Relaxed surfaces of CaGdCo4As4 (P4/mmm)

Miller indices refer to the conventional cell with roughly a = 4.0 Å, c = 9.9 Å. A slab's termination, or an adsorbate's site, needn't be the most stable one. Unless it was free, the lattice is the bulk crystal's, which may come from another functional.

A (001) slab (16 As, 4 Ca, 16 Co and 4 Gd atoms, net moment 44 μB), relaxed in r2SCAN:
40
Lattice="5.6712 0 0 0 5.6712 0 0 0 35.3198" pbc="T T F"
Ca 0 0 8.01
As 2.836 0 8.93
As 0 2.836 8.93
Co 1.429 1.429 10.171
Co 4.242 1.429 10.171
Co 1.429 4.242 10.171
Co 4.242 4.242 10.171
As 0 0 11.312
As 2.836 2.836 11.311
Gd 2.836 0 12.623
Gd 0 2.836 12.623
As 0 0 13.99
As 2.836 2.836 13.981
Co 1.418 1.418 15.121
Co 4.253 1.418 15.121
Co 1.418 4.253 15.121
Co 4.253 4.253 15.121
As 2.836 0 16.284
As 0 2.836 16.284
Ca 0 0 17.655
Ca 2.836 2.836 17.664
As 2.836 0 19.036
As 0 2.836 19.036
Co 1.417 1.417 20.199
Co 4.254 1.417 20.199
Co 1.417 4.254 20.199
Co 4.254 4.254 20.199
As 0 0 21.339
As 2.836 2.836 21.33
Gd 2.836 0 22.697
Gd 0 2.836 22.697
As 0 0 24.009
As 2.836 2.836 24.007
Co 1.407 1.407 25.149
Co 4.265 1.407 25.149
Co 1.407 4.265 25.149
Co 4.265 4.265 25.149
As 2.836 0 26.39
As 0 2.836 26.39
Ca 2.836 2.836 27.31

A (001) slab (8 As, 2 Ca, 8 Co and 2 Gd atoms, net moment 21.4 μB), relaxed in r2SCAN with the first 10 atoms held:
20
Lattice="4.0102 0 0 0 4.0102 0 0 0 33.9611" pbc="T T F"
Gd 2.005 2.005 12.675
As 0 0 14.003
Co 2.005 0 15.137
Co 0 2.005 15.137
As 2.005 2.005 16.301
Ca 0 0 17.66
As 2.005 2.005 19.019
Co 2.005 0 20.183
Co 0 2.005 20.183
As 0 0 21.317
Ca 0 0 8.031
As 2.005 2.005 8.932
Co 2.005 0 10.238
Co 0 2.005 10.238
As 0 0 11.36
Gd 2.005 2.005 22.654
As 0 0 23.996
Co 2.005 0 25.111
Co 0 2.005 25.111
As 2.005 2.005 26.259

A (103) slab (16 As, 4 Ca, 16 Co and 4 Gd atoms, net moment 41.4 μB), relaxed in r2SCAN:
40
Lattice="4.0102 0 0 0 15.6247 0 0 0 24.3828" pbc="T T F"
As 0 0.466 7.829
As 2.005 8.468 7.947
Co 0 2.772 8.148
Co 2.005 10.758 8.168
As 0 11.811 8.334
As 2.005 3.979 8.394
Ca 0 6.265 8.386
Gd 2.005 14.098 8.521
Co 2.005 1.569 8.871
Co 0 9.375 8.856
Co 0 0.114 10.184
Co 2.005 7.95 10.216
As 2.005 5.658 10.628
As 0 13.433 10.672
Ca 0 3.278 10.989
Gd 2.005 11.077 10.984
As 2.005 0.82 11.099
As 0 8.695 11.068
Co 0 6.423 11.536
Co 2.005 14.16 11.538
Co 2.005 4.925 12.845
Co 0 12.662 12.847
As 2.005 2.641 13.283
As 0 10.39 13.315
Ca 0 0.182 13.394
Gd 2.005 8.008 13.399
As 0 5.652 13.71
As 2.005 13.427 13.755
Co 0 3.346 14.199
Co 2.005 11.135 14.167
Co 2.005 1.892 15.512
Co 0 9.71 15.527
Gd 2.005 4.987 15.862
As 0 7.274 16.049
Ca 0 12.82 15.997
As 2.005 15.106 15.989
Co 0 0.688 16.234
Co 2.005 8.327 16.215
As 2.005 10.617 16.435
As 0 2.994 16.554

A (102) slab (16 As, 4 Ca, 16 Co and 4 Gd atoms, net moment 45.2 μB), relaxed in r2SCAN with the first 12 atoms held:
40
Lattice="4.0102 0 0 0 12.7955 0 0 0 27.7569" pbc="T T F"
As 2.005 5.453 12.236
As 0 2.405 12.358
Gd 2.005 0.114 13.088
Co 2.005 3.289 13.069
Co 2.005 9.734 13.107
As 0 10.618 13.818
As 2.005 7.57 13.939
Co 0 2.032 14.631
Ca 0 5.255 14.65
Co 0 8.477 14.669
As 2.005 2.939 15.361
As 0 12.687 15.482
As 2.005 0.05 7.679
Ca 0 10.346 8.469
Co 0 0.443 8.578
Co 0 6.793 8.881
As 2.005 8.019 8.891
As 0 4.478 9.089
Gd 2.005 2.51 9.871
Co 2.005 5.731 9.863
Co 2.005 12.233 9.983
As 0 0.26 10.784
As 2.005 10.019 10.79
Co 0 4.554 11.449
Co 0 10.915 11.544
Ca 0 7.782 11.572
Gd 2.005 10.396 16.149
Co 2.005 7.274 16.236
Co 2.005 0.789 16.262
As 0 8.163 16.953
As 2.005 5.115 17.093
Ca 0 2.851 17.803
Co 0 5.999 17.855
Co 0 12.4 17.857
As 2.005 0.813 18.631
Co 2.005 11.316 18.771
As 0 10.198 18.952
Gd 2.005 8.02 19.229
Co 2.005 5.212 19.369
As 0 6.011 20.23
